Relaxed point defects in Zn2SiO4 (Pbca)

Each is one defect in a periodic cell, named by the atoms that it adds and removes. Nearby atoms may have rearranged, and its site needn't be the most stable one. Unless it was free, the lattice is the bulk crystal's, which may come from another functional.

One interstitial N atom (NO64Si16Zn32, charge -3), loosely relaxed in r2SCAN:
113
Lattice="-6.1083 0 -9.6763 -6.1083 0 9.6763 -6.1083 10.9044 0" pbc="T T T"
O -8.509 4.366 -9.461
Si -11.375 9.531 -8.499
Zn -9.509 7.056 -7.872
O -9.864 5.224 -7.574
O -11.169 8.2 -7.552
O -11.631 10.774 -7.463
O -7.143 2.793 -6.968
Zn -8.801 1.773 -6.689
Si -6.942 4.112 -5.971
Zn -10.108 4.696 -5.789
Zn -11.306 10.226 -5.619
O -8.297 4.343 -5.079
O -5.669 3.946 -5.048
O -9.663 9.427 -4.986
O -13.152 9.843 -5.05
O -5.226 1.06 -4.651
O -8.712 1.479 -4.695
O -10.081 6.509 -4.651
O -12.686 6.964 -4.648
Zn -7.043 0.777 -4.025
Zn -8.24 6.055 -4.05
Si -9.996 1.392 -3.701
Si -3.943 1.489 -3.729
Si -11.362 6.812 -3.706
O -4.061 2.949 -3.08
Zn -11.858 3.704 -3.075
Zn -9.579 9.323 -2.996
O -10.143 2.751 -2.78
O -11.178 8.164 -2.764
O -9.767 0.157 -2.654
O -3.721 0.312 -2.58
O -11.614 5.588 -2.642
O -5.562 5.671 -2.508
O -6.849 0.069 -2.218
O -8.617 5.661 -2.175
O -14.236 8.157 -2.16
O -8.231 8.269 -2.055
O -7.135 2.628 -1.961
Zn -8.737 3.741 -1.768
Zn -6.479 9.136 -1.77
Zn -5.387 3.674 -1.719
Zn -12.568 9.12 -1.75
Si -14.42 6.833 -1.164
Si -7.071 1.24 -1.088
Si -8.4 6.91 -1.129
Zn -10.157 0.613 -0.822
Zn -11.272 6.135 -0.825
Zn -3.953 0.848 -0.673
Zn -5.203 6.308 -0.655
O -3.866 2.725 -0.507
O -13.06 6.69 -0.28
O -8.399 1.022 -0.181
O -11.677 1.556 -0.211
O -7.131 6.745 -0.156
O -9.708 7.005 -0.153
O -15.691 7.11 -0.193
O -1.955 0.943 -0.139
O -5.869 1.183 -0.035
N -5.339 4.527 0.097
O -8.717 4.041 0.209
O -12.703 9.386 0.226
O -6.553 9.397 0.197
O -16.203 9.797 0.222
O -10.101 9.872 0.245
O -11.294 4.433 0.271
Si -3.891 3.929 0.827
Zn -7.044 4.852 0.796
Zn -8.233 10.13 0.797
Zn -14.362 10.159 0.805
Zn -13.064 5 0.902
Si -9.999 4.122 1.204
Si -11.397 9.585 1.188
Zn -11.898 1.768 1.761
Zn -5.746 1.796 1.804
Zn -9.54 7.162 1.837
O -10.19 2.728 2.06
O -4.073 2.753 2.085
O -11.186 8.231 2.127
O -9.782 5.298 2.321
O -11.649 10.772 2.285
O -14.719 10.739 2.624
O -8.572 10.77 2.614
O -12.84 5.421 2.724
O -6.838 5.362 2.675
O -7.154 2.749 2.801
O -14.281 8.186 2.79
O -8.149 8.213 2.76
Zn -8.822 1.733 3.017
Zn -6.454 7.207 3.058
Zn -12.55 7.279 3.164
Si -6.978 4.113 3.707
Si -14.475 9.538 3.708
Si -8.339 9.568 3.688
Zn -11.306 10.235 4.099
Zn -10.13 4.679 4.221
O -5.649 3.993 4.646
O -13.166 9.835 4.636
O -8.247 4.365 4.69
O -9.647 9.434 4.652
O -8.728 1.431 4.97
O -5.222 1.121 5.076
O -10.108 6.548 5.107
O -12.725 6.972 5.098
Zn -7.084 0.725 5.648
Zn -8.242 6.168 5.641
Si -11.411 6.801 6.064
Zn -9.506 9.168 6.615
O -11.204 8.227 6.902
O -6.635 0.119 7.445
O -7.101 2.642 7.547
O -8.531 5.604 7.463
Zn -8.75 3.68 7.954
Si -6.883 1.329 8.528

One interstitial N atom (NO64Si16Zn32, charge -1), loosely relaxed in r2SCAN:
113
Lattice="-6.1083 0 -9.6763 -6.1083 0 9.6763 -6.1083 10.9044 0" pbc="T T T"
O -8.549 3.98 -9.305
Si -11.428 9.548 -8.517
Zn -9.508 7.203 -7.846
O -11.211 8.2 -7.587
O -9.8 5.341 -7.359
O -11.635 10.764 -7.448
O -7.105 2.739 -6.803
Zn -8.772 1.713 -6.567
Si -6.941 4.106 -5.894
Zn -11.269 10.148 -5.635
Zn -10.115 4.762 -5.532
O -8.27 4.391 -4.996
O -9.61 9.397 -4.994
O -13.12 9.814 -5.047
O -5.677 4.014 -4.886
O -5.183 1.032 -4.708
O -12.676 6.937 -4.652
O -8.687 1.484 -4.606
O -10.066 6.553 -4.579
Zn -7.003 0.715 -4.055
Zn -8.205 6.17 -4.004
Si -3.863 1.364 -3.807
Si -10.006 1.384 -3.653
Si -11.38 6.835 -3.666
O -3.935 2.813 -3.131
Zn -11.941 3.736 -3.012
Zn -9.516 9.226 -3.003
Zn -5.658 3.749 -2.811
O -10.227 2.744 -2.744
O -11.187 8.19 -2.743
O -9.798 0.169 -2.581
O -3.699 0.221 -2.626
O -11.625 5.618 -2.599
O -5.581 5.72 -2.537
O -6.765 0.136 -2.215
O -8.582 5.63 -2.172
O -7.202 2.681 -2.055
O -14.22 8.187 -2.063
O -8.142 8.199 -2.049
Zn -8.835 3.741 -1.771
Zn -12.542 9.186 -1.753
Zn -6.459 9.205 -1.768
Si -7.042 1.334 -1.127
Si -14.401 6.841 -1.122
Si -8.316 6.848 -1.106
O -4.716 3.556 -0.977
Zn -10.202 0.716 -0.762
Zn -4.081 0.827 -0.804
Zn -11.247 6.174 -0.782
Zn -5.149 6.186 -0.691
O -8.359 1.065 -0.208
O -2.221 1.108 -0.218
O -13.084 6.582 -0.195
O -7.034 6.582 -0.152
O -5.79 1.342 -0.089
O -11.833 1.52 -0.136
O -15.687 7.002 -0.134
O -9.628 6.979 -0.142
O -8.68 3.993 0.214
O -11.255 4.409 0.239
N -5.093 4.352 0.191
O -12.718 9.403 0.216
O -6.635 9.442 0.203
O -16.255 9.821 0.193
O -10.135 9.866 0.19
Zn -6.952 4.67 0.73
Zn -14.394 10.176 0.746
Zn -8.304 10.241 0.759
Zn -13.06 4.838 0.854
Si -9.973 4.108 1.196
Si -11.401 9.566 1.168
Si -3.778 4.091 1.273
Zn -11.887 1.753 1.846
Zn -5.724 1.761 1.833
Zn -9.513 7.168 1.828
O -10.184 2.73 2.079
O -11.18 8.21 2.095
O -4.028 2.727 2.174
O -9.77 5.298 2.299
O -11.613 10.766 2.26
O -6.687 5.283 2.591
O -14.695 10.702 2.585
O -8.561 10.743 2.626
O -12.789 5.317 2.705
O -7.13 2.727 2.779
O -14.233 8.164 2.792
O -8.141 8.172 2.787
Zn -8.794 1.694 2.967
Zn -6.469 7.156 3.034
Zn -12.531 7.209 3.094
Si -6.949 4.093 3.683
Si -14.425 9.529 3.696
Si -8.313 9.53 3.699
Zn -11.259 10.199 4.076
Zn -10.125 4.725 4.158
O -8.243 4.395 4.615
O -13.113 9.811 4.616
O -5.668 3.972 4.689
O -9.609 9.426 4.684
O -8.66 1.328 4.902
O -5.181 1.088 5.062
O -10.08 6.544 5.124
O -12.684 6.989 5.051
Zn -7.017 0.681 5.624
Zn -8.219 6.135 5.665
Si -11.389 6.873 6.04
Zn -9.478 9.202 6.66
O -11.188 8.262 6.912
O -6.736 0.193 7.481
O -8.538 5.616 7.507
O -7.206 2.769 7.641
Zn -8.951 3.742 7.998
Si -7.017 1.414 8.546

One interstitial N atom (NO64Si16Zn32, charge +1), loosely relaxed in r2SCAN:
113
Lattice="-6.1083 0 -9.6763 -6.1083 0 9.6763 -6.1083 10.9044 0" pbc="T T T"
Si -11.389 9.554 -8.528
Zn -9.486 7.237 -7.871
O -11.18 8.21 -7.59
O -11.634 10.776 -7.471
O -9.875 5.405 -7.277
O -7.2 2.794 -6.965
Zn -8.824 1.721 -6.561
Si -6.959 4.115 -5.992
Zn -11.276 10.155 -5.655
Zn -10.086 4.791 -5.434
O -5.647 3.954 -5.039
O -8.228 4.391 -5.009
O -9.618 9.418 -4.996
O -13.121 9.794 -5.049
O -5.205 1.02 -4.683
O -8.649 1.472 -4.621
O -12.619 6.979 -4.629
O -10.026 6.58 -4.527
Zn -7.018 0.639 -4.028
Zn -8.178 6.177 -3.986
Si -3.915 1.307 -3.747
Si -9.955 1.357 -3.653
Si -11.343 6.853 -3.62
Zn -5.791 3.691 -3.07
Zn -11.725 3.747 -2.962
Zn -9.486 9.186 -3.018
O -4.097 2.717 -2.929
O -10.109 2.709 -2.721
O -11.17 8.192 -2.683
O -9.731 0.147 -2.576
O -3.669 0.159 -2.613
O -11.594 5.627 -2.567
O -5.482 5.564 -2.601
O -6.679 0.15 -2.183
O -8.545 5.593 -2.168
O -14.246 8.144 -2.072
O -8.117 8.154 -2.076
O -7.111 2.712 -2.044
Zn -6.435 9.141 -1.773
Zn -8.765 3.715 -1.729
Zn -12.562 9.175 -1.741
Si -14.403 6.773 -1.164
Si -6.934 1.365 -1.114
Si -8.302 6.827 -1.12
Zn -10.097 0.712 -0.751
Zn -3.998 0.735 -0.788
Zn -5.175 6.09 -0.761
Zn -11.225 6.203 -0.753
O -2.866 3.3 -0.558
O -2.115 1.089 -0.253
O -8.245 1.085 -0.185
O -11.758 1.529 -0.212
O -13.091 6.561 -0.226
O -6.998 6.555 -0.18
O -5.642 1.499 -0.126
O -15.684 6.777 -0.143
O -9.586 6.96 -0.127
O -8.701 3.955 0.233
O -11.284 4.412 0.239
O -12.681 9.418 0.215
O -6.588 9.423 0.187
O -16.19 9.804 0.208
O -10.08 9.86 0.23
N -2.624 4.017 0.411
O -5.297 4.405 0.387
Zn -13.089 4.855 0.804
Zn -14.34 10.199 0.793
Zn -8.232 10.218 0.785
Zn -7.15 4.849 0.9
Si -10.007 4.086 1.194
Si -11.371 9.56 1.178
Si -4.116 4.168 1.439
Zn -11.918 1.747 1.778
Zn -5.834 1.724 1.84
Zn -9.499 7.188 1.838
O -10.23 2.729 2.095
O -11.167 8.205 2.102
O -4.161 2.762 2.248
O -9.736 5.292 2.275
O -11.624 10.766 2.256
O -12.825 5.358 2.647
O -14.691 10.748 2.618
O -8.571 10.758 2.628
O -6.801 5.324 2.747
O -14.227 8.2 2.776
O -8.123 8.181 2.788
O -7.17 2.749 2.86
Zn -8.855 1.713 3.031
Zn -12.54 7.235 3.095
Zn -6.417 7.214 3.076
Si -8.323 9.54 3.698
Si -14.425 9.551 3.704
Si -6.965 4.084 3.801
Zn -10.102 4.771 4.098
Zn -11.263 10.211 4.082
O -13.116 9.831 4.629
O -5.642 3.98 4.738
O -9.616 9.412 4.687
O -8.251 4.348 4.819
O -8.689 1.449 4.999
O -5.146 1.089 5.08
O -10.062 6.544 5.074
O -12.649 6.949 5.055
Zn -7.008 0.713 5.623
Zn -8.218 6.401 5.621
Si -11.358 6.806 6.034
Zn -9.513 9.189 6.667
Zn -8.573 3.73 6.856
O -11.149 8.132 6.983
O -6.69 0.091 7.445
O -7.046 2.623 7.407
O -8.491 5.587 7.407
Si -6.925 1.346 8.46

One interstitial N atom (NO64Si16Zn32, charge +3), loosely relaxed in r2SCAN:
113
Lattice="-6.1083 0 -9.6763 -6.1083 0 9.6763 -6.1083 10.9044 0" pbc="T T T"
Si -11.487 9.53 -8.404
Zn -9.55 7.199 -7.91
O -9.809 5.302 -7.551
O -11.249 8.137 -7.58
O -11.77 10.714 -7.299
O -7.043 2.687 -6.746
Zn -8.833 1.791 -6.628
Si -6.962 4.149 -6.018
Zn -10.077 4.799 -5.697
Zn -11.581 10.274 -5.398
O -8.253 4.378 -5.073
O -9.866 9.443 -5.055
O -5.626 4.273 -4.987
O -13.462 9.779 -4.834
O -8.79 1.517 -4.669
O -10.094 6.541 -4.668
O -12.699 6.952 -4.649
O -5.287 1.189 -4.524
Zn -8.288 6.179 -4.061
Zn -7.041 1.539 -3.932
Si -10.075 1.349 -3.673
Si -11.381 6.794 -3.701
Si -3.928 1.398 -3.633
Zn -11.844 3.711 -3.094
Zn -9.506 9.157 -3.148
Zn -14.368 9.808 -3.026
O -9.728 0.104 -2.663
O -10.232 2.656 -2.696
O -11.11 8.113 -2.747
O -3.649 0.127 -2.63
O -4.043 2.701 -2.627
O -5.466 5.416 -2.573
O -11.616 5.573 -2.644
O -6.761 0.003 -2.228
O -8.556 5.548 -2.24
O -8.107 8.11 -2.18
O -7.193 2.543 -2.129
O -14.036 8.225 -1.993
Zn -5.549 3.598 -1.79
Zn -8.862 3.684 -1.812
Zn -6.842 9.357 -1.568
Zn -12.262 9.028 -1.546
Si -8.309 6.779 -1.201
Si -14.361 6.865 -1.166
Si -7.036 1.189 -1.129
Zn -5.131 6.316 -0.854
Zn -10.195 0.59 -0.817
Zn -3.991 0.694 -0.799
Zn -11.233 6.106 -0.821
O -5.688 1.494 -0.254
O -6.978 6.532 -0.285
O -8.33 0.959 -0.209
O -2.159 1.107 -0.199
O -13.078 6.52 -0.218
O -9.595 6.949 -0.221
O -15.701 7.008 -0.227
O -11.756 1.496 -0.084
O -8.63 3.876 0.144
O -2.554 3.977 0.112
O -5.181 4.337 0.067
O -11.25 4.329 0.164
O -10.143 9.844 0.235
O -12.726 9.431 0.272
O -6.718 9.408 0.332
O -16.332 9.824 0.292
Zn -13.108 4.749 0.709
Zn -7.065 4.828 0.792
Zn -14.453 10.097 0.802
Zn -8.329 10.303 0.868
Si -9.947 4.071 1.092
Si -3.863 4.08 1.064
Si -11.414 9.558 1.224
Zn -5.749 1.745 1.735
Zn -9.548 7.2 1.751
Zn -11.806 1.701 1.88
O -4.053 2.716 1.963
O -9.652 5.31 2.114
O -11.211 8.195 2.116
O -10.172 2.818 2.181
O -11.667 10.796 2.25
O -12.848 5.307 2.545
O -6.644 5.264 2.606
O -14.77 10.733 2.606
O -7.104 2.694 2.732
O -8.698 10.763 2.699
O -14.332 8.175 2.828
O -8.195 8.162 2.808
Zn -8.766 1.69 3.023
Zn -12.631 7.203 3.024
Zn -6.481 7.154 3.073
Si -6.845 4.025 3.662
Si -14.628 9.542 3.71
Si -8.447 9.507 3.677
Zn -9.862 4.434 3.825
Zn -11.625 10.313 4.084
O -9.958 9.327 4.493
O -5.537 3.906 4.616
O -8.123 4.273 4.641
O -13.387 9.845 4.737
O -10.071 6.23 4.934
O -8.784 1.539 5.019
O -12.652 6.765 5.014
O -5.303 1.075 5.124
Si -11.491 5.752 5.529
Zn -8.221 6.086 5.57
Zn -7.172 0.767 5.725
N -10.044 8.537 5.799
O -11.124 8.644 6.256
O -8.55 5.678 7.422
O -6.646 0.211 7.52
O -7.092 2.73 7.604
Zn -8.697 3.801 7.802
Si -6.933 1.432 8.597

One interstitial N atom (NO64Si16Zn32, charge -2, atomic moments summing to 0.8 μB), loosely relaxed in r2SCAN:
113
Lattice="-6.1083 0 -9.6763 -6.1083 0 9.6763 -6.1083 10.9044 0" pbc="T T T"
O -8.427 4.143 -9.415
Si -11.407 9.532 -8.509
Zn -9.498 7.089 -7.85
O -9.82 5.22 -7.586
O -11.188 8.18 -7.589
O -11.627 10.764 -7.455
O -7.126 2.77 -6.899
Zn -8.794 1.763 -6.653
Si -6.944 4.115 -5.943
Zn -10.107 4.733 -5.774
Zn -11.288 10.213 -5.619
O -8.31 4.362 -5.07
O -13.142 9.842 -5.051
O -5.685 3.996 -4.985
O -9.649 9.429 -4.971
O -5.212 1.077 -4.685
O -8.705 1.478 -4.668
O -10.086 6.528 -4.661
O -12.688 6.959 -4.649
Zn -7.023 0.764 -4.053
Zn -8.252 6.083 -4.047
Si -3.916 1.479 -3.772
Si -10.001 1.379 -3.689
Si -11.364 6.828 -3.704
O -3.989 2.957 -3.147
Zn -11.853 3.72 -3.083
Zn -9.571 9.33 -2.975
O -10.158 2.736 -2.761
O -11.182 8.18 -2.761
O -9.803 0.14 -2.639
O -3.74 0.329 -2.591
O -11.6 5.601 -2.64
O -5.541 5.621 -2.498
O -6.843 0.127 -2.221
O -8.605 5.658 -2.174
O -14.223 8.173 -2.133
Zn -5.41 3.721 -1.953
O -8.216 8.259 -2.048
O -7.119 2.697 -1.899
Zn -8.779 3.747 -1.769
Zn -12.559 9.173 -1.765
Zn -6.479 9.153 -1.769
Si -14.394 6.845 -1.157
Si -7.083 1.276 -1.073
Si -8.372 6.9 -1.125
Zn -10.199 0.641 -0.814
Zn -11.249 6.155 -0.821
Zn -4.029 0.917 -0.712
Zn -5.175 6.363 -0.692
O -4.09 2.893 -0.606
O -13.053 6.657 -0.259
O -8.423 1.036 -0.193
O -2.083 1.033 -0.193
O -11.752 1.528 -0.175
O -7.077 6.69 -0.177
O -15.664 7.066 -0.168
O -9.666 6.993 -0.135
O -5.885 1.192 -0.011
O -8.713 4.02 0.215
N -5.277 4.586 0.194
O -12.727 9.385 0.216
O -6.605 9.424 0.203
O -16.24 9.792 0.197
O -10.134 9.889 0.216
O -11.272 4.435 0.255
Zn -7.066 4.806 0.777
Zn -14.394 10.155 0.78
Zn -8.283 10.196 0.768
Si -3.828 3.929 0.889
Zn -13.043 4.979 0.899
Si -9.997 4.119 1.211
Si -11.414 9.576 1.173
Zn -11.892 1.763 1.801
Zn -5.743 1.755 1.849
Zn -9.544 7.162 1.855
O -4.049 2.703 2.041
O -10.188 2.727 2.07
O -11.196 8.219 2.109
O -9.776 5.291 2.328
O -11.652 10.75 2.289
O -6.79 5.345 2.633
O -14.71 10.711 2.611
O -8.577 10.762 2.617
O -12.833 5.404 2.727
O -7.151 2.747 2.78
O -14.274 8.161 2.819
O -8.152 8.198 2.779
Zn -8.815 1.705 2.99
Zn -6.462 7.203 3.058
Zn -12.536 7.262 3.172
Si -6.963 4.109 3.687
Si -14.462 9.529 3.718
Si -8.335 9.558 3.694
Zn -11.292 10.214 4.096
Zn -10.123 4.653 4.218
O -5.636 3.991 4.629
O -13.149 9.819 4.641
O -8.229 4.376 4.665
O -9.638 9.424 4.669
O -8.701 1.399 4.939
O -5.21 1.117 5.062
O -10.097 6.531 5.127
O -12.712 6.962 5.12
Zn -7.059 0.713 5.636
Zn -8.233 6.153 5.645
Si -11.4 6.772 6.073
Zn -9.515 9.157 6.632
O -11.193 8.164 6.973
O -6.681 0.131 7.457
O -7.102 2.666 7.538
O -8.53 5.608 7.484
Zn -8.742 3.694 7.935
Si -6.936 1.354 8.526

One interstitial N atom (NO64Si16Zn32, atomic moments summing to 0.8 μB), loosely relaxed in r2SCAN:
113
Lattice="-6.1083 0 -9.6763 -6.1083 0 9.6763 -6.1083 10.9044 0" pbc="T T T"
Si -11.414 9.547 -8.521
Zn -9.515 7.214 -7.83
O -11.218 8.189 -7.6
O -11.64 10.762 -7.453
O -9.746 5.341 -7.331
O -7.12 2.741 -6.839
Zn -8.776 1.705 -6.55
Si -6.931 4.1 -5.922
Zn -11.284 10.184 -5.631
Zn -10.098 4.75 -5.499
O -8.24 4.389 -4.994
O -9.628 9.405 -5.021
O -13.128 9.812 -5.034
O -5.647 3.994 -4.935
O -5.194 1.054 -4.678
O -8.687 1.482 -4.597
O -10.077 6.549 -4.573
O -12.691 6.93 -4.631
Zn -7.017 0.701 -4.035
Zn -8.208 6.179 -4.019
Si -3.88 1.362 -3.763
Si -11.391 6.821 -3.653
Si -10.007 1.373 -3.645
O -4.015 2.757 -2.961
Zn -11.919 3.722 -3.002
Zn -9.534 9.195 -3.05
Zn -5.733 3.744 -2.922
O -10.216 2.733 -2.733
O -11.198 8.174 -2.73
O -9.789 0.158 -2.572
O -3.673 0.176 -2.641
O -11.637 5.605 -2.587
O -5.589 5.684 -2.579
O -6.73 0.124 -2.2
O -8.583 5.624 -2.188
O -7.185 2.676 -2.079
O -8.156 8.196 -2.079
O -14.259 8.158 -2.037
Zn -8.826 3.733 -1.777
Zn -12.573 9.155 -1.759
Zn -6.488 9.219 -1.801
Si -6.997 1.34 -1.135
Si -14.43 6.8 -1.116
Si -8.348 6.856 -1.138
O -4.821 3.768 -0.9
Zn -4.04 0.689 -0.809
Zn -11.271 6.175 -0.772
Zn -5.215 6.411 -0.812
Zn -10.158 0.71 -0.745
O -8.299 1.068 -0.197
O -2.197 1.092 -0.213
O -13.119 6.553 -0.184
O -7.043 6.61 -0.189
O -9.637 6.972 -0.15
O -5.698 1.437 -0.145
O -11.804 1.505 -0.142
O -15.729 6.915 -0.123
O -8.661 3.995 0.201
O -11.248 4.395 0.223
O -12.697 9.411 0.208
O -6.609 9.436 0.18
O -16.223 9.807 0.209
O -10.099 9.832 0.216
O -2.467 3.97 0.336
N -5.122 4.356 0.257
Zn -13.052 4.797 0.839
Zn -7.01 4.803 0.759
Zn -14.368 10.181 0.77
Zn -8.258 10.235 0.794
Si -9.962 4.103 1.178
Si -11.388 9.551 1.171
Si -3.73 4.09 1.327
Zn -5.737 1.742 1.819
Zn -11.871 1.753 1.832
Zn -9.509 7.186 1.823
O -10.174 2.737 2.073
O -11.181 8.202 2.101
O -4.039 2.729 2.181
O -11.612 10.764 2.246
O -9.743 5.306 2.265
O -6.662 5.301 2.612
O -14.682 10.738 2.598
O -8.574 10.743 2.643
O -12.783 5.313 2.681
O -7.115 2.741 2.765
O -14.233 8.192 2.772
O -8.14 8.179 2.79
Zn -8.79 1.722 2.999
Zn -12.552 7.207 3.067
Zn -6.463 7.183 3.078
Si -6.936 4.094 3.689
Si -14.428 9.549 3.691
Si -8.326 9.529 3.716
Zn -10.11 4.742 4.105
Zn -11.268 10.211 4.076
O -8.243 4.382 4.611
O -13.125 9.829 4.626
O -5.658 3.968 4.698
O -9.625 9.417 4.697
O -8.678 1.41 4.945
O -12.688 7.001 5.031
O -5.182 1.087 5.069
O -10.08 6.542 5.101
Zn -7.033 0.708 5.62
Zn -8.23 6.115 5.667
Si -11.393 6.855 6.008
Zn -9.497 9.191 6.671
O -11.19 8.196 6.967
O -6.724 0.193 7.465
O -8.573 5.582 7.505
O -7.188 2.756 7.648
Zn -8.918 3.703 7.987
Si -6.992 1.396 8.547

One interstitial N atom (NO64Si16Zn32, charge +2, atomic moments summing to 0.8 μB), loosely relaxed in r2SCAN:
113
Lattice="-6.1083 0 -9.6763 -6.1083 0 9.6763 -6.1083 10.9044 0" pbc="T T T"
Si -11.428 9.551 -8.423
Zn -9.523 7.208 -7.918
O -9.842 5.315 -7.572
O -11.205 8.171 -7.567
O -11.622 10.767 -7.345
O -7.064 2.737 -6.81
Zn -8.834 1.825 -6.597
Si -6.982 4.166 -6.035
Zn -10.104 4.832 -5.72
Zn -11.369 10.257 -5.487
O -8.282 4.419 -5.11
O -5.651 4.273 -5.014
O -9.693 9.434 -5.03
O -13.225 9.891 -4.907
O -10.116 6.571 -4.674
O -12.72 6.955 -4.677
O -5.214 1.19 -4.583
O -8.746 1.546 -4.645
Zn -8.315 6.17 -4.064
Zn -7.026 1.027 -3.99
Si -10.053 1.386 -3.682
Si -3.891 1.392 -3.655
Si -11.411 6.824 -3.714
Zn -14.791 9.591 -3.23
Zn -11.852 3.745 -3.112
Zn -9.538 9.159 -3.102
O -11.177 8.151 -2.765
O -10.237 2.712 -2.735
O -4.013 2.701 -2.66
O -11.631 5.606 -2.653
O -3.689 0.127 -2.628
O -9.777 0.159 -2.632
O -5.465 5.387 -2.589
O -6.868 0.018 -2.239
O -8.578 5.578 -2.242
O -7.201 2.56 -2.089
O -8.153 8.147 -2.133
O -14.164 8.221 -2.076
Zn -5.557 3.561 -1.856
Zn -8.831 3.687 -1.85
Zn -12.421 9.104 -1.656
Zn -6.879 9.426 -1.527
Si -8.33 6.798 -1.185
Si -14.406 6.86 -1.206
Si -7.064 1.211 -1.125
Zn -5.149 6.299 -0.865
Zn -10.181 0.616 -0.792
Zn -3.999 0.686 -0.796
Zn -11.247 6.149 -0.828
O -6.993 6.533 -0.285
O -13.104 6.553 -0.275
O -8.333 0.985 -0.161
O -2.168 1.143 -0.224
O -5.702 1.442 -0.239
O -15.709 6.974 -0.223
O -9.607 6.951 -0.194
O -11.768 1.501 -0.107
O -5.194 4.313 0.042
O -8.65 3.897 0.121
O -2.567 4 0.108
O -11.269 4.365 0.169
O -12.688 9.425 0.246
O -16.279 9.799 0.255
O -10.096 9.847 0.251
O -6.685 9.448 0.358
Zn -13.127 4.788 0.696
Zn -7.063 4.802 0.767
Zn -14.409 10.105 0.796
Zn -8.298 10.348 0.878
Si -9.953 4.103 1.078
Si -3.884 4.081 1.052
Si -11.38 9.547 1.215
Zn -5.731 1.681 1.768
Zn -9.478 7.228 1.792
Zn -11.828 1.739 1.86
O -4.063 2.724 1.963
O -9.644 5.33 2.108
O -11.17 8.184 2.114
O -10.167 2.842 2.171
O -11.61 10.746 2.293
O -12.863 5.338 2.535
O -6.654 5.272 2.583
O -14.687 10.732 2.612
O -7.095 2.697 2.701
O -8.565 10.84 2.691
O -14.27 8.168 2.792
O -8.112 8.245 2.772
Zn -8.761 1.691 3.011
Zn -12.576 7.209 3.03
Zn -6.466 7.168 3.038
Si -6.849 4.027 3.635
Si -14.479 9.534 3.699
Si -8.329 9.584 3.7
Zn -9.872 4.41 3.803
Zn -11.307 10.177 4.142
O -5.547 3.925 4.597
O -8.127 4.257 4.615
O -9.62 9.412 4.685
O -13.191 9.803 4.665
O -10.072 6.176 4.894
O -8.725 1.506 5.015
O -12.658 6.762 5.039
O -5.238 1.085 5.059
Si -11.477 5.726 5.515
Zn -8.24 6.088 5.528
Zn -7.076 0.714 5.613
N -11.272 8.272 6.175
O -8.58 5.673 7.385
O -11.378 8.315 7.354
O -6.708 0.259 7.476
O -7.076 2.801 7.626
Zn -8.712 3.807 7.801
Si -6.945 1.469 8.566
